Relaxed structures from a DFT study of interstitial H near the interface of SiO2 on Si(001) under 1.5% biaxial compression

They can include metastable forms and reference structures, such as a clean host or a free molecule. Learned potentials proposed many of the starting structures, and made any amorphous part.

A periodic cell (H7O69Si133, charge -1), relaxed in r2SCAN:
209
Lattice="10.7253 0 0 0 10.7253 0 0.5164 0.1638 30.357" pbc="T T T"
O 2.777 8.104 0.109
O 8.195 2.703 0.211
Si 4.386 4.048 0.616
Si 1.63 7.02 0.578
Si 3.891 9.215 0.605
Si 1.293 1.342 0.711
Si 7.165 1.547 0.774
Si 9.302 3.769 0.804
Si 7.349 7.296 0.77
Si 9.028 8.987 0.776
Si 2.793 5.344 1.812
Si 5.505 8.131 1.949
Si 2.821 0.092 1.961
Si 8.225 5.479 1.981
Si 0.129 8.121 1.991
Si 5.633 2.756 2.075
Si 8.214 10.718 2.128
Si 0.05 2.631 2.179
Si 1.494 4.074 3.329
Si 4.168 6.689 3.259
Si 4.195 1.408 3.35
Si 6.918 4.14 3.425
Si 9.598 6.733 3.404
Si 1.474 9.481 3.362
Si 6.757 9.461 3.434
Si 9.515 1.297 3.556
Si 2.854 2.758 4.712
Si 5.501 5.435 4.742
Si 2.846 8.077 4.659
Si 8.187 8.095 4.725
Si 5.481 0.091 4.804
Si 8.203 2.75 4.809
Si 0.199 5.403 4.769
Si 0.193 10.741 4.858
Si 1.539 1.427 6.133
Si 4.185 4.087 6.125
Si 1.531 6.773 6.111
Si 6.855 6.769 6.12
Si 4.146 9.421 6.108
Si 6.844 1.424 6.165
Si 9.58 4.072 6.151
Si 9.522 9.407 6.157
Si 2.849 0.067 7.497
Si 8.205 0.07 7.514
Si 0.202 2.748 7.522
Si 5.521 2.764 7.528
Si 2.86 5.442 7.504
Si 8.211 5.423 7.484
Si 0.168 8.084 7.503
Si 5.519 8.118 7.492
Si 4.193 1.403 8.881
Si 9.576 1.407 8.878
Si 1.529 4.102 8.894
Si 6.897 4.09 8.888
Si 9.551 6.747 8.873
Si 4.19 6.789 8.891
Si 1.491 9.467 8.861
Si 6.852 9.457 8.881
Si 5.549 5.438 10.236
Si 8.208 8.102 10.227
Si 2.844 8.169 10.245
Si 5.535 0.084 10.263
Si 10.89 0.06 10.264
Si 2.871 2.751 10.255
Si 8.269 2.76 10.26
Si 10.897 5.435 10.258
Si 1.527 1.402 11.62
Si 6.921 1.409 11.608
Si 4.231 4.096 11.614
Si 1.485 6.833 11.598
Si 6.88 6.773 11.621
Si 9.527 9.438 11.62
Si 9.605 4.094 11.676
Si 4.173 9.505 11.658
Si 2.865 5.494 12.894
Si 0.263 2.75 13.029
Si 5.607 2.756 12.968
Si 8.224 5.442 13.009
Si 5.528 8.129 12.962
Si 10.841 8.12 13.023
Si 8.192 10.749 13.01
Si 2.861 0.142 13.07
Si 9.576 1.371 14.32
Si 1.718 4.097 14.317
Si 4.211 6.779 14.311
Si 4.221 1.568 14.391
Si 6.892 4.121 14.388
Si 9.496 6.784 14.44
Si 6.81 9.423 14.411
Si 1.47 9.459 14.38
Si 10.946 5.366 15.596
Si 5.456 0.096 15.743
Si 8.251 2.716 15.691
Si 3.464 3.341 15.734
Si 5.269 5.21 15.689
Si 2.822 8.08 15.679
Si 10.872 10.786 15.791
Si 8.039 8.022 15.867
O 1.177 1.11 16.595
Si 9.944 3.755 16.914
Si 7.052 1.218 17.046
Si 1.638 6.54 16.988
Si 3.952 9.568 17.059
Si 9.196 9.669 17.143
Si 6.525 6.778 17.334
O 8.113 10.815 17.594
Si 0.791 2.24 17.716
O 2.702 5.498 17.654
H 3 10.48 17.749
H 9.451 4.272 18.198
O 0.86 7.254 18.229
O 6.413 1.961 18.359
O 2.049 2.946 18.492
O 4.659 3.954 18.476
Si 3.054 4.243 18.622
Si 5.174 8.319 18.571
O 9.641 8.969 18.566
O 10.69 1.36 18.825
Si 5.977 3.299 19.141
O 9.235 6.357 19.068
Si 10.292 7.585 19.113
O 7.247 4.311 19.194
Si 7.676 5.892 19.284
O 5.867 9.475 19.561
O 4.422 7.316 19.668
H 2.863 4.734 19.981
Si 10.499 1.144 20.397
O 5.548 2.946 20.65
O 10.802 7.851 20.629
O 8.921 0.995 20.778
O 7.507 6.237 20.896
O 0.523 10.499 20.861
O 4.462 0.612 21.045
Si 5.432 10.048 21.02
O 0.386 2.407 21.169
Si 4.269 7.369 21.284
O 3.007 2.696 21.513
Si 4.51 2.139 21.575
Si 10.686 9.157 21.567
O 2.768 6.934 21.686
O 4.613 8.873 21.782
O 6.755 10.491 21.821
O 9.108 9.354 21.893
Si 8.324 10.764 21.945
O 1.297 4.69 21.951
Si 1.529 3.075 22.065
O 5.261 6.372 22.076
Si 6.793 5.94 22.319
Si 2.148 5.837 22.692
O 6.855 4.38 22.78
O 0.774 8.947 22.943
O 5.118 2.329 23.073
O 8.624 0.738 23.366
O 3.358 5.058 23.43
O 1.308 2.528 23.569
O 7.406 6.8 23.564
Si 6.124 3.366 23.817
O 1.296 6.553 23.859
Si 0.561 7.95 24.192
H 1.819 2.926 24.281
O 9.729 7.643 24.364
O 7.187 2.507 24.668
Si 7.991 1.115 24.789
O 5.305 4.248 24.904
Si 3.87 4.971 24.945
Si 8.332 7.059 24.866
O 7.003 10.636 25.259
O 1.129 8.611 25.534
O 3.995 6.433 25.607
O 2.748 4.048 25.666
O 8.568 5.675 25.693
O 9.212 1.331 25.825
O 7.721 8.155 25.899
O 5.234 8.752 26.079
H 2.755 10.455 26.125
Si 6.723 9.381 26.24
O 0.732 2.638 26.545
Si 4.369 7.538 26.727
Si 1.996 9.334 26.687
Si 9.952 2.187 26.968
Si 2.03 3.479 26.989
O 9.116 3.547 27.244
Si 8.811 5.138 27.202
O 3.016 8.212 27.297
O 3.08 2.499 27.724
O 5.197 4.107 27.718
O 1.003 9.885 27.831
O 6.888 9.949 27.757
O 1.685 4.731 27.942
O 10.065 5.951 27.866
O 5.207 6.773 27.888
O 5.403 1.415 27.998
O 7.475 5.408 28.061
O 10.08 1.216 28.258
Si 4.554 2.744 28.335
Si 5.907 5.408 28.406
Si 6.118 0.194 28.802
Si 0.567 5.489 28.831
Si 10.821 10.654 28.917
O 1.305 6.703 29.596
O 9.76 9.609 29.551
O 5.009 10.045 29.589
H 7.601 7.226 29.689
O 7.145 0.871 29.836
O 4.461 3.006 29.93
O 10.697 4.428 29.881
O 5.714 5.291 30.015
H 2.323 2.501 30.122
O 0.984 0.405 30.173

A periodic cell (H7O69Si133, charge +1), relaxed in r2SCAN:
209
Lattice="10.7253 0 0 0 10.7253 0 0.5164 0.1638 30.357" pbc="T T T"
O 2.767 8.069 0.133
O 8.18 2.676 0.222
Si 4.347 4.028 0.612
Si 1.617 6.988 0.592
Si 3.876 9.186 0.614
Si 1.262 1.307 0.711
Si 7.14 1.525 0.773
Si 9.292 3.74 0.804
Si 7.323 7.264 0.776
Si 8.996 8.96 0.776
Si 2.772 5.317 1.837
Si 2.797 0.061 1.962
Si 8.206 5.448 1.982
Si 0.101 8.094 1.99
Si 5.486 8.1 1.962
Si 5.6 2.732 2.071
Si 8.186 10.69 2.132
Si 10.757 2.602 2.187
Si 1.469 4.04 3.343
Si 4.151 6.66 3.274
Si 4.168 1.377 3.353
Si 6.893 4.111 3.424
Si 9.575 6.702 3.406
Si 1.452 9.449 3.364
Si 6.735 9.431 3.443
Si 9.493 1.267 3.558
Si 2.82 2.714 4.724
Si 2.824 8.047 4.666
Si 8.165 8.062 4.73
Si 5.455 0.06 4.809
Si 8.179 2.72 4.81
Si 0.173 5.371 4.777
Si 5.484 5.405 4.755
Si 0.17 10.709 4.86
Si 4.155 4.046 6.12
Si 1.511 6.738 6.114
Si 6.838 6.74 6.136
Si 4.126 9.388 6.118
Si 1.506 1.385 6.16
Si 6.823 1.391 6.167
Si 9.552 4.041 6.16
Si 9.503 9.373 6.155
Si 0.162 2.714 7.544
Si 5.49 2.729 7.52
Si 2.837 5.398 7.501
Si 8.193 5.392 7.503
Si 0.147 8.05 7.5
Si 5.5 8.089 7.509
Si 2.826 10.744 7.519
Si 8.186 10.758 7.511
Si 4.176 1.369 8.886
Si 9.53 1.367 8.9
Si 1.504 4.07 8.904
Si 6.849 4.058 8.883
Si 4.174 6.732 8.889
Si 9.541 6.724 8.885
Si 1.471 9.405 8.879
Si 6.845 9.431 8.893
Si 8.195 8.07 10.242
Si 5.527 0.064 10.274
Si 2.857 2.719 10.259
Si 8.179 2.718 10.263
Si 5.534 5.407 10.262
Si 10.886 5.412 10.276
Si 2.824 8.075 10.253
Si 10.87 10.74 10.263
Si 1.518 1.357 11.603
Si 4.207 4.061 11.638
Si 9.517 4.078 11.617
Si 6.875 6.741 11.647
Si 4.188 9.417 11.604
Si 9.513 9.407 11.634
Si 6.852 1.4 11.687
Si 1.493 6.758 11.67
Si 10.878 2.709 12.909
Si 2.897 5.423 13
Si 8.209 5.409 13.043
Si 5.54 8.111 12.985
Si 10.836 8.091 13.039
Si 2.866 10.747 12.985
Si 8.18 10.729 13.025
Si 5.54 2.779 13.082
Si 9.566 1.383 14.302
Si 1.492 4.043 14.259
Si 4.222 1.33 14.389
Si 4.238 6.786 14.377
Si 1.511 9.424 14.364
Si 6.838 9.41 14.439
Si 6.893 4.119 14.492
Si 9.52 6.75 14.454
Si 2.77 2.645 15.623
Si 0.284 0.17 15.694
Si 8.279 2.689 15.741
Si 10.933 5.359 15.689
Si 2.822 8.073 15.722
Si 5.568 5.531 15.845
Si 8.204 8.117 15.852
Si 5.522 10.765 15.853
O 1.41 1.454 16.418
Si 9.918 3.76 17.013
Si 3.94 4.264 17.01
Si 1.747 6.461 17.037
Si 7.179 1.162 17.129
Si 3.95 9.543 17.107
Si 9.428 9.716 17.127
Si 6.748 7.01 17.425
O 2.877 5.388 17.537
O 8.274 10.767 17.613
Si 0.767 2.256 17.8
H 2.991 10.486 17.755
O 4.806 3.721 18.265
H 9.442 4.24 18.311
O 1.063 7.041 18.391
O 6.676 1.907 18.489
O 2.128 2.814 18.464
O 9.949 8.925 18.458
Si 5.25 8.404 18.622
O 10.746 1.176 18.75
Si 6.124 3.297 19.095
O 7.308 4.404 19.112
O 9.347 6.379 19.128
Si 10.47 7.548 19.16
Si 7.776 5.961 19.338
H 2.382 2.824 19.401
O 5.903 9.612 19.547
O 4.564 7.358 19.7
Si 10.536 1.143 20.37
O 5.611 3.087 20.595
O 10.889 7.907 20.674
O 8.969 1.06 20.771
O 0.458 2.504 20.932
O 7.551 6.25 20.932
O 0.57 10.552 20.917
O 4.475 0.748 20.952
Si 5.443 10.182 21.004
O 3.019 2.875 21.178
Si 4.333 7.465 21.313
Si 4.511 2.286 21.454
Si 10.705 9.207 21.612
O 2.826 7.015 21.658
O 4.619 9.002 21.745
O 1.328 4.797 21.814
O 9.106 9.405 21.831
O 6.764 10.628 21.8
Si 1.568 3.191 21.885
Si 8.345 10.828 21.94
O 5.319 6.505 22.142
Si 6.827 5.987 22.37
Si 2.167 5.913 22.638
O 6.831 4.42 22.795
O 4.983 2.473 22.986
O 0.746 9.026 23.005
O 1.434 2.54 23.345
O 8.652 0.762 23.371
O 3.34 5.096 23.39
O 7.477 6.823 23.593
Si 6.053 3.403 23.798
O 1.28 6.599 23.786
H 1.847 2.953 24.113
Si 0.578 7.985 24.229
O 9.755 7.678 24.447
O 7.074 2.455 24.594
Si 7.94 1.107 24.777
O 5.254 4.275 24.901
Si 3.81 4.986 24.93
Si 8.362 7.069 24.928
O 6.984 10.594 25.213
O 2.677 4.033 25.594
O 3.909 6.433 25.62
O 1.212 8.602 25.551
O 8.581 5.67 25.727
O 9.123 1.36 25.838
O 7.72 8.148 25.949
O 5.222 8.716 26.048
Si 6.698 9.368 26.235
H 2.761 10.488 26.204
O 0.69 2.603 26.492
Si 4.35 7.528 26.735
Si 2.018 9.344 26.738
Si 1.98 3.462 26.937
Si 9.918 2.177 26.974
Si 8.797 5.134 27.243
O 9.117 3.547 27.284
O 3.037 8.231 27.356
O 3.041 2.503 27.682
O 5.169 4.09 27.716
O 6.845 9.962 27.739
O 1.626 4.713 27.888
O 10.029 5.961 27.925
O 5.199 6.752 27.875
O 0.978 9.854 27.859
O 5.345 1.4 28.013
O 7.449 5.383 28.082
O 10.064 1.193 28.25
Si 4.502 2.738 28.327
Si 5.879 5.386 28.409
Si 6.08 0.186 28.804
Si 0.553 5.462 28.837
Si 10.783 10.629 28.926
O 1.321 6.655 29.605
O 9.712 9.587 29.553
O 4.995 10.018 29.604
H 7.565 7.196 29.698
O 7.115 0.862 29.833
O 4.393 3.004 29.923
O 10.706 4.391 29.894
O 5.672 5.276 30.019
H 2.282 2.45 30.103
O 0.923 0.37 30.205

A periodic cell (H7O69Si133, charge +1), relaxed in r2SCAN:
209
Lattice="10.7253 0 0 0 10.7253 0 0.5164 0.1638 30.357" pbc="T T T"
O 2.778 8.065 0.131
O 8.188 2.67 0.227
Si 4.368 4.035 0.611
Si 1.627 6.986 0.596
Si 3.893 9.18 0.602
Si 1.275 1.304 0.714
Si 7.147 1.521 0.781
Si 9.303 3.73 0.81
Si 7.334 7.258 0.768
Si 9.005 8.96 0.767
Si 2.78 5.309 1.837
Si 2.806 0.051 1.958
Si 8.21 5.441 1.98
Si 0.105 8.09 1.99
Si 5.493 8.087 1.957
Si 5.604 2.729 2.076
Si 8.188 10.679 2.135
Si 10.759 2.585 2.195
Si 1.471 4.027 3.343
Si 4.154 6.649 3.276
Si 4.168 1.367 3.352
Si 6.895 4.105 3.427
Si 9.575 6.696 3.405
Si 1.455 9.442 3.364
Si 6.735 9.416 3.443
Si 9.491 1.253 3.564
Si 2.812 2.693 4.729
Si 2.817 8.031 4.664
Si 8.158 8.044 4.735
Si 5.447 0.043 4.806
Si 8.17 2.704 4.81
Si 0.166 5.356 4.773
Si 5.477 5.388 4.762
Si 0.164 10.69 4.867
Si 4.144 4.024 6.124
Si 1.501 6.721 6.112
Si 6.829 6.722 6.145
Si 4.114 9.37 6.117
Si 1.492 1.367 6.171
Si 6.81 1.373 6.165
Si 9.539 4.026 6.155
Si 9.492 9.355 6.163
Si 0.132 2.697 7.545
Si 5.474 2.702 7.525
Si 2.814 5.369 7.5
Si 8.178 5.364 7.51
Si 0.132 8.022 7.504
Si 5.479 8.067 7.512
Si 2.809 10.714 7.524
Si 8.163 10.738 7.513
Si 4.157 1.339 8.889
Si 9.494 1.353 8.904
Si 6.83 4.03 8.891
Si 1.468 4.052 8.906
Si 4.152 6.698 8.885
Si 9.528 6.694 8.892
Si 1.452 9.373 8.887
Si 6.818 9.412 8.897
Si 2.817 2.689 10.241
Si 8.169 8.041 10.23
Si 10.837 10.72 10.249
Si 8.139 2.687 10.291
Si 5.507 5.377 10.265
Si 10.857 5.383 10.305
Si 2.793 8.019 10.257
Si 5.493 10.756 10.291
Si 1.483 1.329 11.591
Si 4.154 4.029 11.618
Si 9.481 4.047 11.647
Si 6.853 6.717 11.64
Si 4.152 9.358 11.602
Si 9.48 9.386 11.612
Si 6.797 1.373 11.722
Si 1.472 6.721 11.712
Si 10.857 2.669 12.922
Si 2.878 5.359 13.038
Si 5.518 8.068 12.992
Si 10.799 8.095 13.034
Si 2.795 10.672 12.955
Si 8.144 10.678 13.023
Si 5.415 2.732 13.091
Si 8.158 5.39 13.061
Si 9.548 1.315 14.291
Si 1.467 3.981 14.311
Si 4.103 1.229 14.383
Si 4.234 6.741 14.398
Si 9.495 6.762 14.443
Si 1.445 9.421 14.41
Si 6.774 4.099 14.457
Si 6.807 9.37 14.456
Si 8.175 2.635 15.589
Si 10.94 5.387 15.647
Si 2.55 2.405 15.667
Si 2.812 8.053 15.694
Si 10.925 0.15 15.799
Si 5.474 10.732 15.844
Si 5.592 5.561 15.92
Si 8.189 8.106 15.891
O 1.235 1.456 16.607
O 3.479 3.044 16.841
Si 9.515 4.034 16.81
Si 1.735 6.492 17.042
Si 7.102 1.203 17.08
Si 3.941 9.487 17.108
Si 9.322 9.723 17.198
Si 4.1 4.483 17.328
H 8.54 4.994 17.349
Si 6.809 6.981 17.509
O 8.216 0.123 17.649
O 2.836 5.447 17.66
H 2.974 10.428 17.754
O 10.342 3.197 17.962
Si 0.743 2.07 18.236
O 6.527 2.062 18.332
O 1.041 7.216 18.313
H 2.023 2.656 18.639
Si 5.269 8.394 18.641
O 9.807 8.944 18.556
O 4.953 4.188 18.666
Si 6.224 3.361 19.241
O 9.463 6.318 19.18
Si 10.472 7.583 19.187
O 7.533 4.312 19.342
Si 7.899 5.907 19.43
O 5.865 9.654 19.527
O 4.591 7.364 19.729
Si 10.699 1.157 20.277
O 9.116 1.078 20.664
O 5.796 2.884 20.696
O 10.947 7.917 20.687
O 0.7 10.531 20.81
O 0.588 2.491 20.947
O 7.658 6.298 20.999
Si 5.512 10.168 21.036
O 4.474 0.675 21.117
O 3.176 2.913 21.274
Si 4.421 7.435 21.349
Si 4.603 2.23 21.561
Si 10.807 9.244 21.598
O 2.899 7.064 21.715
O 6.883 10.675 21.691
O 1.427 4.819 21.769
O 4.826 8.932 21.821
O 9.223 9.489 21.84
Si 8.452 0.185 21.869
Si 1.697 3.215 21.878
O 5.37 6.391 22.118
Si 6.899 5.974 22.408
Si 2.216 5.93 22.642
O 6.943 4.409 22.838
O 0.836 9.064 23
O 5.087 2.451 23.088
O 8.676 0.895 23.294
O 1.485 2.601 23.351
O 3.37 5.113 23.422
O 7.478 6.852 23.636
O 1.282 6.604 23.761
Si 6.143 3.422 23.86
H 1.926 2.993 24.113
Si 0.618 8.005 24.208
O 9.783 7.728 24.404
O 7.151 2.495 24.7
Si 8.016 1.133 24.751
O 5.33 4.34 24.916
Si 3.867 5.014 24.949
Si 8.414 7.099 24.937
O 7.083 10.591 25.166
O 1.25 8.585 25.55
O 2.759 4.045 25.63
O 3.943 6.47 25.625
O 8.651 5.695 25.72
O 9.225 1.331 25.797
O 7.791 8.167 25.98
O 5.29 8.736 26.032
Si 6.765 9.393 26.217
H 2.754 10.516 26.179
O 0.739 2.617 26.479
Si 4.405 7.562 26.73
Si 2.045 9.357 26.727
Si 9.971 2.175 26.946
Si 2.023 3.47 26.946
O 9.149 3.537 27.246
Si 8.828 5.125 27.229
O 3.1 8.281 27.351
O 3.056 2.494 27.707
O 5.169 4.101 27.72
O 6.886 10.002 27.718
O 1.651 4.713 27.901
O 10.044 5.946 27.943
O 5.242 6.77 27.872
O 0.998 9.843 27.852
O 5.365 1.408 28.017
O 7.468 5.359 28.056
O 10.102 1.2 28.234
Si 4.519 2.742 28.335
Si 5.902 5.391 28.401
Si 6.102 0.191 28.798
Si 0.571 5.451 28.848
Si 10.807 10.631 28.914
O 9.729 9.599 29.549
O 1.33 6.653 29.613
O 5.024 10.002 29.591
H 7.577 7.187 29.69
O 7.126 0.859 29.842
O 4.417 3.004 29.932
O 10.73 4.379 29.908
O 5.696 5.278 30.015
H 2.302 2.465 30.129
O 0.951 0.371 30.191

A periodic cell (H7O69Si133, charge -1), relaxed in r2SCAN:
209
Lattice="10.7253 0 0 0 10.7253 0 0.5164 0.1638 30.357" pbc="T T T"
O 8.179 2.67 0.249
O 2.773 8.062 0.155
Si 4.354 4.033 0.616
Si 1.62 6.98 0.604
Si 3.886 9.182 0.622
Si 1.267 1.298 0.705
Si 7.138 1.522 0.801
Si 9.29 3.736 0.831
Si 7.334 7.262 0.788
Si 9.005 8.967 0.779
Si 2.773 5.306 1.85
Si 2.796 0.053 1.972
Si 8.202 5.443 2.006
Si 0.101 8.084 2.001
Si 5.489 8.089 1.975
Si 5.593 2.731 2.088
Si 10.755 2.577 2.198
Si 8.183 10.681 2.152
Si 4.151 6.647 3.29
Si 4.165 1.368 3.371
Si 1.47 4.019 3.356
Si 6.889 4.101 3.446
Si 9.576 6.694 3.426
Si 1.452 9.435 3.376
Si 6.736 9.416 3.463
Si 9.49 1.252 3.577
Si 2.819 8.031 4.682
Si 5.45 0.044 4.827
Si 2.817 2.699 4.752
Si 8.173 2.702 4.829
Si 0.171 5.351 4.793
Si 5.477 5.39 4.777
Si 8.161 8.045 4.756
Si 0.161 10.684 4.876
Si 1.509 6.719 6.136
Si 4.117 9.37 6.137
Si 1.494 1.357 6.174
Si 6.817 1.373 6.19
Si 4.154 4.033 6.151
Si 9.548 4.018 6.179
Si 6.832 6.72 6.161
Si 9.497 9.354 6.186
Si 2.831 5.381 7.535
Si 8.184 5.362 7.524
Si 0.141 8.024 7.528
Si 5.485 8.066 7.53
Si 2.808 10.719 7.537
Si 8.174 10.738 7.542
Si 0.149 2.679 7.562
Si 5.488 2.709 7.551
Si 4.151 1.35 8.897
Si 9.517 1.342 8.938
Si 1.498 4.027 8.916
Si 6.854 4.032 8.924
Si 4.168 6.718 8.931
Si 9.537 6.684 8.905
Si 1.461 9.38 8.913
Si 6.819 9.41 8.916
Si 8.176 8.034 10.241
Si 2.845 2.692 10.292
Si 8.18 2.691 10.321
Si 10.876 5.348 10.288
Si 5.524 5.375 10.299
Si 2.809 8.059 10.302
Si 10.863 10.718 10.302
Si 5.481 10.768 10.287
Si 9.489 9.358 11.632
Si 1.508 1.341 11.653
Si 6.789 1.382 11.697
Si 4.197 4.029 11.682
Si 9.551 4.025 11.691
Si 1.494 6.671 11.673
Si 6.875 6.712 11.669
Si 4.144 9.436 11.665
Si 10.924 2.678 13.029
Si 10.803 7.977 12.989
Si 5.514 8.089 12.976
Si 8.111 10.683 12.976
Si 2.884 5.367 13.065
Si 8.213 5.371 13.071
Si 2.823 10.764 13.09
Si 5.496 2.741 13.151
Si 9.486 1.299 14.247
Si 1.424 9.309 14.299
Si 1.574 3.988 14.432
Si 4.248 6.775 14.397
Si 6.803 9.375 14.428
Si 4.147 1.385 14.54
Si 6.885 4.109 14.525
Si 9.531 6.691 14.496
Si 10.745 10.6 15.601
Si 8.288 2.651 15.712
Si 2.793 8.063 15.693
Si 10.956 5.329 15.776
Si 8.148 8.055 15.829
Si 5.501 10.732 15.843
Si 5.708 5.67 15.878
Si 3.032 2.896 15.98
O 1.048 0.866 16.387
Si 9.987 3.62 16.993
Si 7.159 1.14 17.085
Si 4.196 4.529 17.126
Si 1.788 6.487 17.092
Si 3.927 9.514 17.092
Si 9.284 9.597 17.101
O 2.362 2.529 17.476
Si 6.815 7.06 17.487
Si 0.819 1.989 17.552
O 2.994 5.527 17.625
O 8.208 10.723 17.608
H 3.002 10.468 17.758
H 9.557 4.036 18.33
O 6.644 1.968 18.374
O 4.962 3.973 18.443
O 1.126 7.157 18.41
O 9.86 8.876 18.444
Si 5.26 8.44 18.632
O 10.896 1.248 18.826
Si 6.284 3.348 19.129
O 7.518 4.401 19.077
O 9.469 6.333 19.154
Si 10.506 7.581 19.186
Si 7.896 5.959 19.35
O 5.808 9.727 19.509
O 4.656 7.375 19.729
H 1.766 3.229 19.791
Si 10.457 1.26 20.41
O 8.855 0.953 20.628
O 6.006 3.02 20.659
O 10.892 8.002 20.684
O 7.59 6.277 20.922
O 4.5 0.907 20.976
Si 5.366 10.28 20.988
O 0.503 10.654 20.973
O 10.795 2.625 21.119
O 3.46 3.375 21.213
Si 1.691 3.244 21.296
Si 4.353 7.531 21.33
Si 4.708 2.458 21.461
Si 10.699 9.295 21.643
O 1.349 4.825 21.741
O 2.877 7.011 21.65
O 4.488 9.109 21.683
O 6.72 10.538 21.812
O 9.101 9.425 21.935
Si 8.29 10.831 21.891
O 5.422 6.707 22.218
Si 6.903 6.1 22.389
Si 2.198 5.866 22.583
O 1.797 2.31 22.701
O 6.884 4.557 22.878
O 5.202 2.478 23.026
O 0.767 9.058 23.019
H 2.618 2.428 23.182
O 8.559 0.877 23.287
O 3.407 5.165 23.404
O 7.646 6.936 23.567
O 1.31 6.593 23.734
Si 6.148 3.492 23.859
Si 0.689 7.989 24.216
O 9.895 7.717 24.634
Si 7.971 1.187 24.745
O 7.186 2.596 24.718
Si 3.848 5.046 24.929
O 5.294 4.331 24.951
Si 8.451 7.137 24.951
O 7.007 10.685 25.233
O 1.435 8.608 25.494
O 3.962 6.495 25.64
O 2.739 4.127 25.654
O 9.21 1.341 25.778
O 8.564 5.72 25.754
O 7.766 8.222 25.945
O 5.268 8.773 26.072
Si 6.742 9.436 26.225
H 2.82 10.553 26.323
O 0.739 2.609 26.48
Si 4.412 7.567 26.752
Si 2.094 9.355 26.753
Si 9.967 2.173 26.922
Si 2.018 3.48 26.917
O 9.154 3.54 27.245
Si 8.816 5.126 27.234
O 3.12 8.273 27.424
O 3.063 2.505 27.682
O 5.192 4.1 27.742
O 0.963 9.794 27.83
O 6.885 9.995 27.753
O 1.637 4.677 27.939
O 10.046 5.947 27.936
O 5.276 6.775 27.884
O 5.36 1.408 28.039
O 7.489 5.34 28.127
O 10.094 1.187 28.212
Si 4.514 2.748 28.331
Si 5.914 5.392 28.42
Si 6.096 0.19 28.815
Si 0.562 5.446 28.851
Si 10.804 10.62 28.889
O 1.325 6.647 29.621
O 9.726 9.608 29.565
O 5.015 10.009 29.616
H 7.577 7.188 29.712
O 7.117 0.858 29.866
O 4.401 3.009 29.933
O 10.701 4.401 29.931
O 5.68 5.287 30.035
H 2.3 2.474 30.14
O 0.974 0.368 30.152
